Relaxed structures from a DFT study of the etch step CF4(g) → CF3 (on 1 O and 1 Ti) + F (on 1 Ti) (CF4 breaking its C-F bond) on bare anatase TiO2(001)

They can include metastable forms and reference structures, such as a clean host or a free molecule. Learned potentials proposed many of the starting structures, and made any amorphous part.

A slab (CF4O72Ti36), relaxed in r2SCAN+rVV10 with the first 54 atoms held:
113
Lattice="11.3252 0 0 0 11.3252 0 0 0 25" pbc="T T F"
O 3.769 2.027 6
O 7.544 2.027 6
O 11.319 2.027 6
O 3.769 5.802 6
O 7.544 5.802 6
O 11.319 5.802 6
O 3.769 9.577 6
O 7.544 9.577 6
O 11.319 9.577 6
Ti 3.769 3.681 6.552
Ti 7.544 3.681 6.552
Ti 11.319 3.681 6.552
Ti 3.769 7.456 6.552
Ti 7.544 7.456 6.552
Ti 11.319 7.456 6.552
Ti 3.769 11.231 6.552
Ti 7.544 11.231 6.552
Ti 11.319 11.231 6.552
O 1.882 0.134 6.915
O 5.657 0.134 6.915
O 9.432 0.134 6.915
O 1.882 3.909 6.915
O 5.657 3.909 6.915
O 9.432 3.909 6.915
O 1.882 7.684 6.915
O 5.657 7.684 6.915
O 9.432 7.684 6.915
O 3.769 3.637 8.476
O 7.544 3.637 8.476
O 11.319 3.637 8.476
O 3.769 7.412 8.476
O 7.544 7.412 8.476
O 11.319 7.412 8.476
O 3.769 11.187 8.476
O 7.544 11.187 8.476
O 11.319 11.187 8.476
Ti 1.881 3.761 8.87
Ti 5.657 3.761 8.87
Ti 9.432 3.761 8.87
Ti 1.881 7.536 8.87
Ti 5.657 7.536 8.87
Ti 9.432 7.536 8.87
Ti 1.881 11.311 8.87
Ti 5.657 11.311 8.87
Ti 9.432 11.311 8.87
O 1.881 1.839 9.29
O 5.657 1.839 9.29
O 9.432 1.839 9.29
O 1.881 5.614 9.29
O 5.657 5.614 9.29
O 9.432 5.614 9.29
O 1.881 9.389 9.29
O 5.657 9.389 9.29
O 9.432 9.389 9.29
O 1.88 3.726 10.858
O 5.66 3.725 10.857
O 9.44 3.726 10.857
O 1.892 7.502 10.855
O 5.661 7.502 10.857
O 9.428 7.502 10.855
O 1.883 11.277 10.858
O 5.66 11.277 10.857
O 9.438 11.277 10.857
Ti 1.881 1.875 11.278
Ti 5.66 1.875 11.277
Ti 9.439 1.876 11.278
Ti 5.66 5.65 11.274
Ti 1.884 5.65 11.275
Ti 9.436 5.652 11.275
Ti 1.887 9.424 11.274
Ti 5.66 9.426 11.275
Ti 9.433 9.425 11.274
O 3.771 1.748 11.672
O 7.55 1.748 11.672
O 11.322 1.746 11.68
O 3.774 5.516 11.667
O 7.546 5.516 11.667
O 11.322 5.535 11.663
O 3.774 9.299 11.668
O 7.546 9.299 11.668
O 11.322 9.289 11.665
O 1.88 2.022 13.235
O 5.66 2.023 13.233
O 9.44 2.022 13.236
O 1.889 5.811 13.226
O 5.66 5.8 13.231
O 9.43 5.813 13.226
O 1.886 9.568 13.229
O 5.66 9.582 13.231
O 9.433 9.568 13.229
Ti 3.771 1.796 13.594
Ti 7.55 1.796 13.594
Ti 11.323 1.775 13.607
Ti 3.772 5.568 13.589
Ti 7.548 5.569 13.589
Ti 11.322 5.594 13.591
Ti 3.773 9.345 13.592
Ti 7.546 9.345 13.592
Ti 11.322 9.342 13.585
O 11.321 0.108 14.121
O 3.769 3.916 14.147
O 7.552 3.917 14.147
O 11.321 3.952 14.146
O 3.777 7.695 14.148
O 7.542 7.695 14.148
O 3.767 0.146 14.154
O 7.552 0.146 14.153
O 11.322 7.693 14.16
F 1.062 2.028 16.16
F 10.226 2.02 16.198
C 11.319 2.004 16.958
F 0.013 0.905 17.683
F 0.005 3.063 17.74

A slab (CF4O72Ti36), relaxed in r2SCAN+rVV10 with the first 54 atoms held:
113
Lattice="11.3252 0 0 0 11.3252 0 0 0 25" pbc="T T F"
O 3.769 2.027 6
O 7.544 2.027 6
O 11.319 2.027 6
O 3.769 5.802 6
O 7.544 5.802 6
O 11.319 5.802 6
O 3.769 9.577 6
O 7.544 9.577 6
O 11.319 9.577 6
Ti 3.769 3.681 6.552
Ti 7.544 3.681 6.552
Ti 11.319 3.681 6.552
Ti 3.769 7.456 6.552
Ti 7.544 7.456 6.552
Ti 11.319 7.456 6.552
Ti 3.769 11.231 6.552
Ti 7.544 11.231 6.552
Ti 11.319 11.231 6.552
O 1.882 0.134 6.915
O 5.657 0.134 6.915
O 9.432 0.134 6.915
O 1.882 3.909 6.915
O 5.657 3.909 6.915
O 9.432 3.909 6.915
O 1.882 7.684 6.915
O 5.657 7.684 6.915
O 9.432 7.684 6.915
O 3.769 3.637 8.476
O 7.544 3.637 8.476
O 11.319 3.637 8.476
O 3.769 7.412 8.476
O 7.544 7.412 8.476
O 11.319 7.412 8.476
O 3.769 11.187 8.476
O 7.544 11.187 8.476
O 11.319 11.187 8.476
Ti 1.881 3.761 8.87
Ti 5.657 3.761 8.87
Ti 9.432 3.761 8.87
Ti 1.881 7.536 8.87
Ti 5.657 7.536 8.87
Ti 9.432 7.536 8.87
Ti 1.881 11.311 8.87
Ti 5.657 11.311 8.87
Ti 9.432 11.311 8.87
O 1.881 1.839 9.29
O 5.657 1.839 9.29
O 9.432 1.839 9.29
O 1.881 5.614 9.29
O 5.657 5.614 9.29
O 9.432 5.614 9.29
O 1.881 9.389 9.29
O 5.657 9.389 9.29
O 9.432 9.389 9.29
O 1.885 3.724 10.859
O 5.658 3.724 10.858
O 9.438 3.724 10.857
O 1.885 7.503 10.854
O 5.667 7.502 10.855
O 9.429 7.502 10.855
O 1.885 11.278 10.858
O 5.658 11.278 10.857
O 9.438 11.279 10.857
Ti 1.885 1.875 11.278
Ti 5.657 1.876 11.279
Ti 9.437 1.877 11.279
Ti 1.885 5.651 11.275
Ti 5.66 5.651 11.274
Ti 9.435 5.652 11.274
Ti 1.885 9.423 11.273
Ti 5.662 9.425 11.273
Ti 9.434 9.426 11.273
O 7.547 1.749 11.674
O -0.001 1.751 11.68
O 3.771 1.75 11.68
O 3.774 5.529 11.66
O 7.548 5.513 11.665
O 11.321 5.529 11.661
O 3.773 9.291 11.663
O 7.547 9.3 11.665
O 11.322 9.291 11.663
O 1.885 2.01 13.246
O 5.657 2.018 13.24
O 9.438 2.019 13.24
O 1.885 5.811 13.223
O 5.664 5.809 13.226
O 9.431 5.809 13.226
O 1.885 9.565 13.227
O 5.662 9.569 13.227
O 9.433 9.568 13.227
Ti 3.772 1.778 13.603
Ti 7.547 1.793 13.595
Ti 11.323 1.778 13.603
Ti 3.773 5.582 13.586
Ti 7.547 5.567 13.588
Ti 11.321 5.583 13.586
Ti 3.773 9.34 13.584
Ti 7.547 9.342 13.591
Ti 11.321 9.34 13.585
O 3.778 0.112 14.123
O 11.316 0.112 14.122
O 3.777 3.935 14.133
O 7.547 3.915 14.146
O 11.318 3.935 14.133
O 7.547 7.693 14.149
O 7.548 0.141 14.153
O 3.774 7.692 14.156
O 11.32 7.692 14.156
F 0.804 2.035 16.206
F 2.971 2.03 16.211
F 1.883 0.199 16.618
C 1.885 1.501 16.777
F 1.883 1.803 18.06

A slab (CF4O72Ti36), relaxed in r2SCAN+rVV10 with the first 54 atoms held:
113
Lattice="11.3252 0 0 0 11.3252 0 0 0 25" pbc="T T F"
O 3.769 2.027 6
O 7.544 2.027 6
O 11.319 2.027 6
O 3.769 5.802 6
O 7.544 5.802 6
O 11.319 5.802 6
O 3.769 9.577 6
O 7.544 9.577 6
O 11.319 9.577 6
Ti 3.769 3.681 6.552
Ti 7.544 3.681 6.552
Ti 11.319 3.681 6.552
Ti 3.769 7.456 6.552
Ti 7.544 7.456 6.552
Ti 11.319 7.456 6.552
Ti 3.769 11.231 6.552
Ti 7.544 11.231 6.552
Ti 11.319 11.231 6.552
O 1.882 0.134 6.915
O 5.657 0.134 6.915
O 9.432 0.134 6.915
O 1.882 3.909 6.915
O 5.657 3.909 6.915
O 9.432 3.909 6.915
O 1.882 7.684 6.915
O 5.657 7.684 6.915
O 9.432 7.684 6.915
O 3.769 3.637 8.476
O 7.544 3.637 8.476
O 11.319 3.637 8.476
O 3.769 7.412 8.476
O 7.544 7.412 8.476
O 11.319 7.412 8.476
O 3.769 11.187 8.476
O 7.544 11.187 8.476
O 11.319 11.187 8.476
Ti 1.881 3.761 8.87
Ti 5.657 3.761 8.87
Ti 9.432 3.761 8.87
Ti 1.881 7.536 8.87
Ti 5.657 7.536 8.87
Ti 9.432 7.536 8.87
Ti 1.881 11.311 8.87
Ti 5.657 11.311 8.87
Ti 9.432 11.311 8.87
O 1.881 1.839 9.29
O 5.657 1.839 9.29
O 9.432 1.839 9.29
O 1.881 5.614 9.29
O 5.657 5.614 9.29
O 9.432 5.614 9.29
O 1.881 9.389 9.29
O 5.657 9.389 9.29
O 9.432 9.389 9.29
O 1.894 7.508 10.85
O 9.424 7.509 10.848
O 1.941 11.276 10.849
O 9.379 11.276 10.849
O 1.813 3.714 10.869
O 5.661 3.716 10.855
O 9.505 3.714 10.869
O 5.658 7.502 10.859
O 5.662 11.292 10.859
Ti 1.883 1.873 11.258
Ti 5.663 1.878 11.29
Ti 9.442 1.874 11.258
Ti 1.833 5.65 11.302
Ti 5.657 5.648 11.281
Ti 9.482 5.651 11.302
Ti 1.902 9.41 11.261
Ti 5.659 9.426 11.272
Ti 9.415 9.41 11.261
O 11.321 9.315 11.643
O 11.323 1.56 11.655
O 3.748 1.796 11.694
O 7.578 1.796 11.698
O 3.771 5.481 11.666
O 7.543 5.484 11.665
O 11.32 5.585 11.687
O 3.785 9.295 11.667
O 7.532 9.293 11.667
O 5.662 2.027 13.237
O 5.657 5.818 13.235
O 1.912 5.917 13.208
O 9.401 5.926 13.205
O 1.891 9.574 13.205
O 9.424 9.57 13.205
O 5.659 9.65 13.232
O 1.797 2.058 13.27
O 9.531 2.064 13.277
Ti 0 1.539 13.548
Ti 3.758 1.862 13.61
Ti 7.565 1.866 13.613
Ti 3.758 5.582 13.573
Ti 7.555 5.588 13.571
Ti 3.779 9.376 13.595
Ti 7.537 9.375 13.595
Ti 11.32 9.423 13.559
Ti 11.318 6.025 13.756
O 3.743 3.916 14.134
O 7.572 3.922 14.132
O 3.802 7.738 14.144
O 7.512 7.737 14.146
O 3.733 0.215 14.167
O 7.591 0.221 14.173
O 11.313 11.254 14.19
O 11.32 7.868 14.371
O 11.304 4.846 14.892
F 0.167 2.264 15.699
F 9.476 2.939 16.195
C 10.601 2.513 16.712
F 10.408 1.373 17.346
F 11.131 3.398 17.508
